Relaxed surfaces of Mo2CTc (R-3m)

Miller indices refer to the conventional cell with roughly a = 2.9 Å, c = 21.1 Å. A slab's termination, or an adsorbate's site, needn't be the most stable one. Unless it was free, the lattice is the bulk crystal's, which may come from another functional.

A (1 0 -1 10) slab (7 C, 14 Mo and 7 Tc atoms), relaxed in r2SCAN:
28
Lattice="2.9826 0 0 0 10.9416 0 0 0 24.9659" pbc="T T F"
Mo 0 8.824 7.327
C 1.491 7.411 7.465
Tc 0 2.634 8.088
Mo 0 6.222 8.317
Mo 1.491 0.307 8.844
C 0 9.735 9.067
Tc 1.491 4.27 9.429
Mo 1.491 8.267 9.608
Mo 0 2.115 10.445
C 1.491 0.704 10.888
Tc 0 6.442 10.944
Mo 0 10.23 11.194
Mo 1.491 4.242 12.024
C 0 2.811 12.483
Tc 1.491 8.282 12.483
Mo 1.491 1.38 12.942
Mo 0 6.335 13.772
Tc 0 10.122 14.022
C 1.491 4.919 14.078
Mo 0 3.507 14.521
Mo 1.491 8.297 15.358
Tc 1.491 1.352 15.537
C 0 6.829 15.899
Mo 1.491 5.316 16.121
Mo 0 10.342 16.649
Tc 0 2.989 16.878
C 1.491 9.153 17.501
Mo 0 7.74 17.639
